Relaxed surfaces of Ag2CdSiS4 (Pmn21)

Miller indices refer to the conventional cell with roughly a = 7.6 Å, b = 6.9 Å, c = 6.5 Å. A slab's termination, or an adsorbate's site, needn't be the most stable one. Unless it was free, the lattice is the bulk crystal's, which may come from another functional.

A (110) slab (8 Ag, 4 Cd, 16 S and 4 Si atoms), relaxed in r2SCAN+rVV10 with the first 12 atoms held:
32
Lattice="6.5816 0 0 0 10.3303 0 0 0 23.5275" pbc="T T F"
S 0.793 5.11 9.946
Ag 3.284 4.948 10.153
S 4.084 0.712 10.776
Ag 6.575 0.493 10.921
S 0.884 8.444 11.01
Cd 3.423 8.6 11.178
Cd 0.132 4.517 12.349
S 4.175 4.672 12.518
Ag 3.284 2.293 12.606
S 0.793 2.074 12.751
Ag 6.575 8.168 13.375
S 4.084 8.006 13.582
S 4.108 0.103 7.226
S 0.737 7.549 7.569
Ag 3.029 8.318 7.906
Cd 6.406 9.837 7.906
S 3.913 3.336 8.331
S 1.252 1.34 8.763
Si 3.412 1.371 8.804
Ag 6.252 3.211 8.83
S 4.562 7.085 9.52
Si 0.113 7.075 9.55
S 1.271 6.031 14.008
Si 3.404 6.041 13.977
Si 0.121 1.415 14.723
Ag 2.962 9.906 14.697
S 4.543 1.447 14.765
S 0.622 9.781 15.197
Cd 3.115 3.279 15.621
Ag 6.32 4.799 15.622
S 4.027 5.568 15.959
S 0.817 2.683 16.301

A (120) slab (16 Ag, 8 Cd, 32 S and 8 Si atoms), relaxed in r2SCAN+rVV10:
64
Lattice="6.5816 0 0 0 16.7156 0 0 0 28.1531" pbc="T T F"
S 0.727 15.604 7.223
S 4.141 1.798 7.592
Ag 3 16.339 7.712
Cd 6.44 1.029 8.156
S 0.716 12.544 8.789
S 4.538 14.645 8.898
Si 0.107 14.56 8.982
S 1.27 2.73 9.322
Si 3.423 2.574 9.451
Ag 3.041 12.726 9.476
S 4.046 4.562 9.644
S 0.801 8.862 10.331
Ag 6.331 4.446 10.464
S 0.809 15.616 10.726
Ag 3.134 9.143 10.996
Cd 0.242 11.266 10.951
Cd 3.377 15.587 10.977
S 4.055 1.347 11.131
Ag 0.009 1.393 11.148
S 4.242 11.402 11.211
Ag 3.676 5.145 12.011
S 1.108 5.842 11.965
Si 0.257 7.809 12.095
S 4.718 7.608 12.162
Ag 0.035 14.554 12.88
S 1.312 12.339 12.979
Si 3.44 12.312 12.967
S 4.116 14.337 13.1
Ag 3.355 2.343 13.358
S 0.838 2.069 13.485
S 1.049 8.774 13.833
Cd 0.31 4.56 14.006
Cd 3.601 8.712 14.147
S 4.34 4.498 14.32
S 4.129 11.203 14.668
Ag 0.064 10.929 14.795
S 0.825 15.65 15.053
S 4.603 0.933 15.174
Si 0.149 0.96 15.186
Ag 3.326 15.433 15.273
S 1.428 5.664 15.991
Si 3.548 5.463 16.058
Ag 0.385 8.127 16.142
S 4.399 7.43 16.188
S 0.951 1.87 16.942
S 0.764 11.925 17.022
Ag 3.3 11.879 17.005
Cd 3.533 2.006 17.202
Ag 6.425 4.129 17.157
Cd 0.086 14.401 17.176
S 4.1 14.371 17.427
Ag 3.04 8.826 17.689
S 4.091 4.41 17.822
S 0.755 8.709 18.509
Ag 6.332 0.545 18.677
Si 0.132 10.698 18.702
S 4.561 10.542 18.831
Si 3.398 15.428 19.171
S 1.247 15.343 19.255
S 4.007 0.728 19.364
Cd 3.15 12.242 19.997
Ag 6.291 13.648 20.441
S 0.85 11.474 20.561
S 4.018 14.384 20.93

A (120) slab (24 Ag, 12 Cd, 48 S and 12 Si atoms), relaxed in r2SCAN+rVV10:
96
Lattice="6.5816 0 0 0 16.7156 0 0 0 34.5173" pbc="T T F"
S 0.69 15.648 7.187
S 4.121 1.827 7.635
Ag 2.955 16.384 7.692
Cd 6.421 1.051 8.197
S 0.667 12.554 8.68
Si 0.071 14.571 8.926
S 4.503 14.672 8.852
Ag 2.995 12.744 9.346
S 1.245 2.74 9.386
Si 3.401 2.591 9.497
S 4.026 4.578 9.683
S 0.772 8.787 10.407
Ag 6.301 4.452 10.537
S 0.782 15.607 10.682
Cd 0.196 11.224 10.811
Cd 3.348 15.602 10.936
Ag 3.111 9.111 11.032
S 4.206 11.383 11.047
S 4.035 1.351 11.167
Ag 6.574 1.383 11.21
Ag 3.609 5.16 12.036
S 1.048 5.812 12.093
Si 0.206 7.786 12.198
S 4.662 7.6 12.256
S 1.303 12.347 12.784
Si 3.426 12.28 12.818
Ag 0.02 14.567 12.864
S 4.102 14.304 13.021
Ag 3.341 2.275 13.431
S 0.824 2.021 13.559
S 0.943 8.719 13.972
Cd 0.24 4.476 14.103
Cd 3.487 8.687 14.219
S 4.277 4.478 14.343
Ag 0.005 11.015 14.541
S 4.096 11.182 14.521
S 0.832 15.589 15.045
S 4.601 0.871 15.231
Ag 3.335 15.319 15.238
Si 0.148 0.888 15.253
S 1.356 5.42 16.145
Si 3.478 5.387 16.088
Ag 0.08 7.643 16.083
S 4.178 7.396 16.312
S 0.852 11.958 16.742
Ag 3.339 12.275 16.69
S 0.95 1.714 17.044
Cd 0.21 14.387 17.232
Cd 3.501 1.825 17.286
S 4.241 14.498 17.473
Ag 0.049 3.937 17.828
S 4.143 4.254 17.775
S 0.887 8.816 18.205
Ag 3.371 8.569 18.434
Si 0.187 10.825 18.429
S 4.646 10.792 18.372
Ag 0.044 0.894 19.279
S 1.31 15.341 19.286
Si 3.439 15.324 19.264
S 4.123 0.623 19.472
S 0.805 5.031 19.996
Ag 3.296 5.197 19.976
S 0.986 11.735 20.175
Cd 0.196 7.525 20.299
Cd 3.531 11.737 20.414
S 4.234 7.493 20.545
S 4.115 14.191 20.959
Ag 0.05 13.938 21.086
S 0.812 1.908 21.496
Ag 3.311 1.645 21.653
Si 0.135 3.932 21.699
S 4.594 3.865 21.733
Si 3.496 8.426 22.32
S 1.372 8.612 22.261
S 4.338 10.4 22.425
Ag 0.318 11.052 22.481
Ag 3.283 14.829 23.307
S 0.744 14.861 23.35
S 0.915 4.829 23.47
Ag 6.402 7.101 23.485
Cd 0.058 0.61 23.581
Cd 3.487 4.988 23.707
S 4.073 0.605 23.836
Ag 3.01 11.76 23.981
S 4.063 7.425 24.111
S 0.736 11.634 24.834
Si 0.11 13.621 25.021
S 4.536 13.472 25.131
Ag 6.286 3.468 25.172
Si 3.362 1.641 25.591
S 1.213 1.54 25.665
S 3.958 3.658 25.838
Cd 3.13 15.161 26.32
Ag 6.246 16.544 26.825
S 0.83 14.385 26.883
S 3.981 0.564 27.331

A (010) slab (8 Ag, 4 Cd, 16 S and 4 Si atoms), relaxed in r2SCAN+rVV10:
32
Lattice="6.5816 0 0 0 7.5872 0 0 0 26.0467" pbc="T T F"
S 0.724 1.719 7.044
S 0.724 5.869 7.044
Ag 3.018 1.95 7.786
Ag 3.018 5.637 7.786
Si 0.147 0 8.172
S 4.583 0 8.211
Cd 0.285 3.794 8.469
S 4.292 3.794 8.86
S 0.932 0 10.168
Cd 3.485 0 10.502
S 1.331 3.794 10.784
Si 3.457 3.794 10.823
Ag 0.035 1.776 11.731
Ag 0.035 5.812 11.731
S 4.126 2.062 11.886
S 4.126 5.525 11.886
S 0.835 1.731 14.161
S 0.835 5.856 14.161
Ag 3.326 2.018 14.316
Ag 3.326 5.569 14.316
Si 0.166 0 15.224
S 4.622 0 15.263
Cd 0.195 3.794 15.545
S 4.223 3.794 15.879
S 1.001 0 17.186
Cd 3.575 0 17.578
S 1.292 3.794 17.836
Si 3.438 3.794 17.875
Ag 6.309 1.843 18.26
Ag 6.309 5.744 18.26
S 4.015 2.075 19.002
S 4.015 5.512 19.002

A (101) slab (12 Ag, 6 Cd, 24 S and 6 Si atoms), relaxed in r2SCAN+rVV10 with the first 18 atoms held:
48
Lattice="7.0106 0 0 0 10.0441 0 0 0 29.3151" pbc="T T F"
Cd 4.461 2.07 12.172
Cd 2.55 7.092 12.172
S 2.225 1.316 13.041
S 4.785 6.338 13.041
Ag 1.229 3.661 13.368
Ag 5.781 8.683 13.368
S 5.823 3.198 14.025
S 1.187 8.22 14.025
Si 4.758 4.946 14.645
Si 2.252 9.968 14.645
S 2.779 4.442 15.226
S 4.231 9.465 15.226
Ag 5.781 1.37 15.737
Ag 1.229 6.392 15.737
S 1.187 0.784 16.288
S 5.823 5.806 16.288
Cd 2.55 2.779 17.143
Cd 4.461 7.801 17.143
S 4.803 0.19 7.733
S 2.364 5.456 7.915
Cd 2.803 1.28 8.423
Ag 5.541 2.377 8.738
Ag 1.088 7.404 8.846
S 5.677 7.267 8.86
S 0.966 2.552 9.216
Si 4.811 9.014 9.544
Si 2.169 4.364 9.604
S 2.756 8.746 10.166
S 4.136 3.693 10.268
Ag 5.721 5.695 10.761
Ag 1.151 0.565 10.878
S 5.736 10.037 11.216
S 1.163 5.138 11.341
S 2.212 7.058 18.043
S 4.834 2.165 18.098
Ag 5.916 4.561 18.439
Ag 1.588 9.526 18.449
S 5.977 9.069 18.707
S 1.308 3.919 19.011
Si 4.855 0.604 19.605
Si 2.229 5.745 19.762
Ag 1.357 1.785 20.286
S 4.344 5.609 20.306
Ag 6.458 7.309 20.274
S 3.024 0.018 20.434
Cd 4.999 3.406 20.919
S 6.055 1.292 21.277
S 1.222 6.261 21.477

A (112) slab (16 Ag, 8 Cd, 32 S and 8 Si atoms), relaxed in r2SCAN+rVV10 with the first 25 atoms held:
64
Lattice="10.3303 0 0 -0.8148 12.2216 0 0 0 25.2022" pbc="T T F"
Si 3.229 3.007 10.504
Ag -0.191 8.549 10.721
Ag 9.837 1.791 11.135
S 9.054 4.237 11.102
S 5.22 3.044 11.284
Cd 6.488 7.76 11.391
S 8.005 9.763 11.476
S 4.045 8.455 11.731
S 1.886 2.196 11.934
Cd 5.814 0.663 12.021
Ag 2.465 6.482 12.043
Ag 1.347 11.945 12.456
S 0.085 7.036 12.746
S 8.256 0.68 12.795
Si 9.073 5.398 12.881
S 7.082 6.091 13.242
Si 7.987 10.89 13.276
Ag 5.382 4.211 13.494
Ag 4.264 9.674 13.908
S 3.482 12.12 13.875
S -0.352 10.927 14.057
Cd 1.73 3.421 14.164
S 3.248 5.424 14.249
S 9.618 4.116 14.504
S 6.644 10.079 14.707
S 7.332 9.16 6.991
S 7.011 2.539 7.353
S 0.089 3.5 7.363
Si 8.957 2.252 7.959
Si 8.06 7.741 8.208
S 3.396 8.758 8.196
S -0.222 7.49 8.394
Ag 5.537 0.991 8.527
S 3.163 1.957 8.66
S 9.395 0.444 8.947
Ag 4.39 6.642 8.949
Ag 7.057 10.308 9.128
S 6.848 6.363 9.232
Cd 1.573 0.197 9.276
Cd 0.276 5.168 9.303
Ag 7.095 3.608 9.618
S 2.742 5.039 10.019
Si 3.48 9.675 10.009
S 4.897 11.31 10.047
S 1.499 10.408 10.536
Cd -0.288 8.484 14.963
Ag 8.52 1.859 15.053
S 2.341 8.535 15.247
S 5.916 2.573 15.4
Ag 7.154 7.354 15.409
Si 4.428 1.036 15.669
Ag 0.246 0.087 16.022
S 2.414 1.679 16.012
Si 3.03 6.69 16.03
Ag 9.753 5.821 16.298
Cd 5.208 4.613 16.464
Cd 6.697 11.779 16.589
Ag 3.219 10.199 16.652
S 4.986 6.969 16.87
S 8.883 7.971 17.04
Ag 2.286 3.7 17.207
S 9.038 1.226 17.446
S 4.248 12.191 17.394
S 1.782 5.95 17.558

A (001) slab (8 Ag, 4 Cd, 16 S and 4 Si atoms), relaxed in r2SCAN+rVV10 with the first 12 atoms held:
32
Lattice="7.0106 0 0 0 7.5872 0 0 0 27.1649" pbc="T T F"
Ag 1.229 1.986 12.492
Ag 1.229 5.601 12.492
Cd 4.461 0 12.631
Si 4.758 3.794 12.615
S 5.823 2.067 13.292
S 5.823 5.52 13.292
S 2.779 3.794 13.383
S 2.225 0 13.782
Ag 5.781 1.808 15.783
Ag 5.781 5.779 15.783
Si 2.252 0 15.906
Cd 2.55 3.794 15.922
S 2.44 0 7.063
Si 2.254 0 9.017
Ag 5.847 1.556 9.618
Ag 5.847 6.031 9.618
Cd 2.431 3.794 9.796
S 1.195 1.686 9.964
S 1.195 5.901 9.964
S 4.087 0 10.163
S 4.809 3.794 10.468
S 4.243 0 16.632
S 1.185 1.717 16.596
S 1.185 5.871 16.596
S 4.787 3.794 17.065
Cd 5.008 0 19.027
Ag 1.135 2.349 19.048
Ag 1.135 5.238 19.048
Si 4.721 3.794 19.216
S 5.821 2.11 20.002
S 5.821 5.477 20.002
S 2.819 3.794 20.125

A (301) slab (20 Ag, 10 Cd, 40 S and 10 Si atoms), relaxed in r2SCAN+rVV10 with the first 26 atoms held:
80
Lattice="7.0106 0 0 0 21.1524 0 0 0 25.8502" pbc="T T F"
Si 4.758 4.324 11.292
Si 2.252 14.9 11.292
S 2.779 3.607 11.568
S 4.231 14.183 11.568
Ag 5.781 8.223 11.922
Ag 1.229 18.799 11.922
S 1.187 7.505 12.284
S 5.823 18.081 12.284
Cd 2.55 1.237 12.479
Cd 4.461 11.813 12.479
S 4.785 0.163 12.891
Ag 1.229 5.087 12.936
S 2.225 10.74 12.891
Ag 5.781 15.663 12.936
S 5.823 4.311 13.147
S 1.187 14.887 13.147
Si 2.252 8.757 13.653
Si 4.758 19.333 13.653
S 4.231 8.04 13.929
S 2.779 18.616 13.929
Ag 5.781 2.079 14.282
Ag 1.229 12.656 14.282
S 1.187 1.362 14.645
S 5.823 11.938 14.645
Cd 4.461 5.67 14.839
Cd 2.55 16.246 14.839
S 5.737 8.886 7.497
S 1.274 19.462 7.497
S 2.066 1.526 7.654
S 4.944 12.102 7.654
Ag 0.949 9.501 8.029
Ag 6.061 20.077 8.029
S 1.898 5.728 8.171
S 5.112 16.304 8.171
Ag 6.682 6.971 8.765
Si 4.873 10.348 8.777
Ag 0.328 17.548 8.765
Si 2.138 20.925 8.777
Cd 2.939 3.437 8.904
Ag 0.197 4.265 8.92
Cd 4.072 14.013 8.904
Ag 6.814 14.841 8.92
S 2.903 9.66 9.337
S 4.108 20.237 9.337
S 5.445 2.971 9.784
S 1.566 13.547 9.784
Cd 2.552 7.224 10.099
Cd 4.459 17.801 10.099
Ag 5.814 0.584 10.546
S 4.881 6.282 10.487
Ag 1.196 11.16 10.546
S 2.13 16.858 10.487
S 5.812 10.475 10.74
S 1.199 21.051 10.74
S 2.184 4.653 15.259
S 4.827 15.229 15.259
S 1.231 8.745 15.543
Ag 5.749 9.565 15.469
S 5.78 19.321 15.543
Ag 1.262 20.141 15.469
Si 2.131 2.667 16.127
Si 4.879 13.243 16.127
S 4.206 2.06 16.35
S 2.804 12.637 16.35
Cd 2.981 10.204 16.634
Cd 4.029 20.78 16.634
Ag 1.629 6.604 16.846
Ag 5.381 17.181 16.846
S 5.923 6.026 16.932
S 1.088 16.602 16.932
Ag 6.077 3.527 17.164
Ag 0.934 14.103 17.164
S 1.153 2.502 17.911
Si 4.42 7.133 17.907
S 4.873 9.167 17.893
S 5.857 13.078 17.911
Si 2.59 17.709 17.907
S 2.137 19.743 17.893
S 2.935 6.297 18.946
S 4.075 16.873 18.946

A (011) slab (12 Ag, 6 Cd, 24 S and 6 Si atoms), relaxed in r2SCAN+rVV10 with the first 19 atoms held:
48
Lattice="7.5872 0 0 0 9.6159 0 0 0 28.3842" pbc="T T F"
S 0 7.136 11.587
Ag 1.808 5.396 11.998
Ag 5.779 5.396 11.998
S 3.794 7.005 12.257
S 0 1.508 12.904
S 3.794 0.832 12.993
Cd 0 8.707 13.595
Si 3.794 8.479 13.787
S 1.727 4.182 14.236
S 5.861 4.182 14.236
Si 0 2.942 14.471
Cd 3.794 2.737 14.686
S 2.067 8.166 15.01
S 5.52 8.166 15.01
Ag 1.986 5.856 16.081
Ag 5.601 5.856 16.081
S 0 2.025 16.386
Ag 1.808 0.285 16.797
Ag 5.779 0.285 16.797
S 3.794 2.948 7.041
Ag 2.382 1.283 8.04
Ag 5.206 1.283 8.04
S 3.794 6.135 7.978
S 0 6.829 7.981
Si 3.794 4.243 8.764
Cd 0 4.772 9.251
Si 0 8.062 9.637
S 1.749 9.301 9.656
S 5.838 9.301 9.656
Cd 3.794 7.723 9.839
S 2.121 3.743 10.09
S 5.466 3.743 10.09
Ag 2.011 1.55 11.343
Ag 5.576 1.55 11.343
S 3.794 1.906 17.113
S 0 5.984 17.572
S 3.794 5.274 17.708
Cd 0 3.683 18.506
Si 3.794 3.376 18.675
S 1.686 8.485 19.006
S 5.901 8.485 19.006
Cd 3.794 7.218 19.216
Si 0 7.117 19.397
Ag 1.632 1.066 19.791
Ag 5.955 1.066 19.791
S 2.095 3.357 19.975
S 5.492 3.357 19.975
S 0 6.17 21.132

A (113) slab (24 Ag, 12 Cd, 48 S and 12 Si atoms), relaxed in r2SCAN+rVV10 with the first 44 atoms held:
96
Lattice="10.3303 0 0 3.9429 16.7908 0 0 0 28.564" pbc="T T F"
Ag 9.022 14.011 11.602
Si 9.073 5.226 11.902
S 10.416 6.864 12.039
S 4.405 15.222 11.956
S 8.239 16.429 11.974
Ag 5.382 3.954 12.31
Cd 4.999 12.752 12.29
S 7.082 5.85 12.372
S 11.402 14.278 12.457
Ag 11.678 11.753 12.564
Cd 1.73 3.065 12.84
S 7.442 12.641 13.056
Si 7.987 10.577 13.199
Ag 8.037 1.696 13.272
S 9.618 3.694 13.291
S 3.248 5.026 13.255
Ag 4.264 9.274 13.621
Si 4.315 0.489 13.92
S 9.978 10.485 13.974
S 3.482 11.692 13.992
S 5.658 2.127 14.057
Cd 10.571 8.015 14.308
Ag 4.567 16.008 14.329
S 2.324 1.113 14.39
S 6.644 9.541 14.475
Ag 6.92 7.016 14.582
Cd 11.246 15.118 14.859
S 2.684 7.904 15.074
Si 3.229 5.84 15.217
S 8.82 0.289 15.273
Ag 7.223 13.75 15.29
S 8.803 15.747 15.309
Ag 9.837 4.537 15.639
Si 3.5 12.543 15.938
S 5.22 5.748 15.993
S 9.054 6.955 16.01
S 4.843 14.181 16.075
Cd 5.814 3.278 16.327
Ag 10.14 11.271 16.347
S 11.839 13.166 16.409
S 1.886 4.804 16.494
Ag 2.162 2.279 16.601
Cd 6.488 10.381 16.877
S 8.256 3.167 17.092
S 2.807 4.314 7.677
S 3.811 8.852 8.088
S 3.994 0.883 8.263
Ag 3.375 6.539 8.315
Si 3.68 2.805 8.992
S 12.483 14.809 9.128
Cd 11.449 4.979 9.423
Cd 13.07 12.54 9.497
S 5.442 3.521 9.88
S 9.061 4.591 9.861
Si 3.569 9.601 10.005
S 4.857 11.372 10.101
Cd 5.693 0.956 10.205
Ag 9.813 2.089 10.225
S 11.918 10.463 10.315
S 1.953 2.596 10.398
Ag 10.084 8.962 10.84
Ag 1.939 0.163 10.982
S 8.099 0.612 11.051
Si 12.7 15.362 11.136
S 7.828 9.935 11.168
Cd 6.316 8.023 11.442
S 3.855 8.077 11.454
Ag 12.287 9.156 17.045
Si 8.697 1.073 17.266
S 3.947 10.938 17.293
S 7.997 12.36 17.279
Ag 5.247 0.031 17.638
S 0.429 0.96 17.977
Si 9.111 7.825 17.977
S 4.305 2.427 18.154
Cd 5.187 15.421 18.187
Ag 5.528 6.208 18.35
S 10.294 9.532 18.307
S 7.036 8.362 18.382
Ag 11.179 14.555 18.457
S 7.535 0.157 18.712
Cd 1.463 5.474 18.879
S 7.489 15.241 18.961
Ag 7.825 4.518 19.151
Ag 5.032 11.955 19.155
Si 8.17 13.186 19.305
S 9.567 6.369 19.462
Ag 1.307 2.448 19.587
Ag 7.269 10.18 19.927
S 10.052 13.102 20.07
Si 4.489 3.332 20.181
S 5.767 5.011 20.401
Ag 4.23 0.079 20.507
S 2.504 4.159 20.696
S 6.754 12.392 20.723
S 4.972 1.964 21.653

A (113) slab (36 Ag, 18 Cd, 72 S and 18 Si atoms), relaxed in r2SCAN+rVV10 with the first 44 atoms held:
144
Lattice="10.3303 0 0 3.9429 16.7908 0 0 0 34.6189" pbc="T T F"
Ag 6.92 7.016 14.582
Cd 11.246 15.118 14.859
S 2.684 7.904 15.074
Si 3.229 5.84 15.217
S 8.82 0.289 15.273
Ag 7.223 13.75 15.29
S 8.803 15.747 15.309
Ag 9.837 4.537 15.639
Si 3.5 12.543 15.938
S 5.22 5.748 15.993
S 9.054 6.955 16.01
S 4.843 14.181 16.075
Cd 5.814 3.278 16.327
Ag 10.14 11.271 16.347
S 11.839 13.166 16.409
S 1.886 4.804 16.494
Ag 2.162 2.279 16.601
Cd 6.488 10.381 16.877
S 8.256 3.167 17.092
Si 8.802 1.103 17.235
Ag 2.465 9.013 17.309
S 4.045 11.01 17.327
S 8.005 12.343 17.292
Ag 9.022 16.59 17.657
S 0.462 1.011 18.011
S 4.296 2.218 18.029
Si 9.073 7.806 17.957
S 10.416 9.444 18.094
Cd 4.999 15.331 18.345
Ag 5.382 6.534 18.365
S 7.082 8.429 18.427
S 7.459 0.067 18.512
Ag 11.678 14.333 18.619
Cd 1.73 5.644 18.895
S 7.442 15.22 19.111
Ag 8.037 4.276 19.327
S 9.618 6.273 19.346
S 3.248 7.606 19.31
Si 7.987 13.157 19.254
Ag 4.264 11.853 19.676
Si 4.315 3.069 19.975
S 9.978 13.064 20.029
S 3.482 14.272 20.047
S 5.658 4.707 20.112
S 2.469 4.266 7.87
S 4.052 8.67 8.1
Ag 3.316 6.435 8.36
S 3.499 0.815 8.546
S 12.182 14.728 9.069
Si 3.348 2.816 9.219
Cd 12.922 12.5 9.48
S 5.262 3.468 9.839
Cd 11.389 5.077 9.827
S 8.928 4.489 9.884
Si 3.588 9.524 9.923
S 4.764 11.374 9.999
S 11.864 10.273 10.061
Cd 5.544 0.96 10.245
Ag 1.853 0.017 10.413
Ag 9.848 2.01 10.437
S 1.863 2.744 10.828
Ag 10.093 8.8 10.968
Si 12.542 15.336 11.035
S 7.96 0.591 11.051
S 7.829 9.836 11.15
Cd 6.278 7.931 11.448
S 3.82 8.113 11.493
S 4.298 15.237 11.656
Si 8.988 5.158 11.877
S 10.57 6.617 11.976
S 8.059 16.473 11.963
Cd 4.946 12.721 12.175
Ag 5.161 3.965 12.264
Ag 11.682 11.456 12.303
Ag 9.086 14.19 12.259
S 7.031 5.769 12.447
S 11.515 14.115 12.474
S 7.361 12.625 13.041
Si 7.946 10.557 13.152
Ag 7.87 1.653 13.339
S 9.498 3.629 13.31
S 3.135 5.127 13.252
Cd 1.703 3.121 13.399
Ag 4.195 9.367 13.621
Si 4.229 0.468 13.931
S 9.945 10.446 13.933
S 3.431 11.748 13.953
S 5.495 2.167 14.05
Ag 4.449 15.796 14.114
Cd 10.616 7.936 14.266
S 2.218 0.927 14.504
S 6.611 9.538 14.461
Ag 0.59 1.858 20.372
Cd 10.55 10.595 20.374
S 2.328 3.71 20.466
S 6.639 12.109 20.513
Ag 7.05 9.609 20.636
Cd 7.256 0.864 20.951
S 2.698 10.492 21.109
S 8.776 2.829 21.329
Si 3.246 8.43 21.264
Ag 7.402 16.308 21.372
S 4.852 1.62 21.456
Ag 9.826 7.071 21.707
S 5.261 8.346 21.957
Si 13.75 15.089 21.994
S 4.852 16.658 21.992
S 9.119 9.493 22.105
Cd 5.851 5.844 22.42
S 1.909 7.361 22.508
S 11.766 15.668 22.454
Ag 10.113 13.618 22.56
Ag 2.423 4.843 22.712
Cd 6.535 12.927 22.917
Ag 12.349 11.719 23.131
S 8.317 5.689 23.178
Si 8.765 3.591 23.327
S 3.955 13.499 23.345
S 8.024 14.911 23.371
Ag 5.339 2.545 23.833
S 10.853 3.485 23.939
Cd 1.321 1.133 24.058
Si 9.132 10.332 24.086
S 4.417 4.961 24.27
Ag 5.523 8.712 24.334
S 7.061 10.899 24.44
Ag 7.261 0.275 24.518
S 10.378 11.984 24.477
S 7.657 2.66 24.812
Cd 11.789 7.993 24.907
S 3.546 1.003 25.062
Ag 7.777 7.015 25.221
Ag 5.047 14.501 25.205
Si 8.183 15.74 25.401
S 9.558 8.844 25.54
Ag 1.355 4.938 25.603
Ag 7.261 12.716 25.988
S 10.062 15.666 26.175
Si 4.495 5.916 26.281
S 5.74 7.624 26.451
Ag 4.212 2.661 26.604
S 2.483 6.683 26.74
S 6.757 14.924 26.795
S 4.993 4.547 27.745

A (113) slab (24 Ag, 12 Cd, 48 S and 12 Si atoms), relaxed in r2SCAN+rVV10 with the first 34 atoms held:
96
Lattice="10.3303 0 0 3.9429 16.7908 0 0 0 26.2336" pbc="T T F"
Ag 6.105 16.49 10.96
Cd 6.488 7.802 11.237
S 8.256 0.587 11.452
Si 12.745 15.314 11.595
Ag 2.465 6.433 11.668
S 4.045 8.431 11.687
S 8.005 9.763 11.651
Ag 9.022 14.011 12.017
Si 9.073 5.226 12.316
S 4.405 15.222 12.371
S 8.239 16.429 12.388
S 10.416 6.864 12.453
Ag 5.382 3.954 12.725
Cd 4.999 12.752 12.705
S 7.082 5.85 12.787
S 11.402 14.278 12.872
Ag 11.678 11.753 12.979
Cd 1.73 3.065 13.255
S 7.442 12.641 13.47
Si 7.987 10.577 13.613
Ag 8.037 1.696 13.687
S 9.618 3.694 13.705
S 3.248 5.026 13.67
Ag 4.264 9.274 14.035
Si 4.315 0.489 14.335
S 9.978 10.485 14.389
S 3.482 11.692 14.407
S 5.658 2.127 14.472
Cd 10.571 8.015 14.723
Ag 4.567 16.008 14.743
S 2.324 1.113 14.805
S 6.644 9.541 14.89
Ag 6.92 7.016 14.997
Cd 11.246 15.118 15.273
S 7.238 9.936 7.116
S 8.88 1.928 7.245
S 3.234 2.466 7.528
Cd 0.88 2.134 7.654
Si 8.044 8.381 8.11
S 10.125 8.215 8.151
S 3.291 9.276 8.256
S 6.196 15.519 8.531
S 9.626 16.38 8.543
Ag 12.581 16.691 8.465
Ag 4.667 7.308 8.606
Ag 7.383 3.055 8.838
S 7.012 6.743 8.881
Si 8.155 15.05 8.929
S 2.884 5.462 9.319
Cd 10.781 6.1 9.34
Ag 4.906 13.636 9.325
Si 3.319 3.359 9.424
Ag 7.048 10.589 9.458
S 8.534 13.103 9.592
S 12.748 14.509 9.591
Cd 11.006 12.751 9.962
Ag 9.922 1.981 10.234
S 5.337 3.328 10.216
Si 3.461 9.904 10.191
S 9.168 4.474 10.313
S 4.884 11.514 10.479
Ag 10.165 8.668 10.704
Cd 5.75 0.894 10.81
S 2.025 2.298 10.785
S 11.818 10.577 10.825
S 2.687 7.897 15.382
S 8.825 0.307 15.703
Si 3.126 5.803 15.671
S 8.795 15.714 15.685
Ag 7.668 13.366 15.818
Ag 9.968 4.349 16.18
S 5.173 5.606 16.299
Si 3.508 12.474 16.392
S 4.946 14.06 16.428
S 9.079 7.073 16.51
S 11.762 12.98 16.71
Ag 2.383 2.417 17.047
Cd 5.552 3.107 17.04
S 1.855 4.928 17.032
Ag 9.974 10.919 17.019
Cd 6.544 10.837 17.303
Ag 2.319 9.292 17.39
S 8.083 3.319 17.469
Si 8.766 1.357 17.672
Ag 5.474 0.08 17.835
Ag 5.945 7.262 17.779
S 4.056 11.055 17.836
Si 9.047 8.551 17.989
S 8.253 12.446 17.957
Cd 4.116 15.772 17.952
Ag 11.65 14.802 18.216
S 0.424 1.344 18.417
S 4.199 1.985 18.671
S 10.728 9.26 18.907
S 7.248 8.818 18.997
S 7.676 0.165 19.103
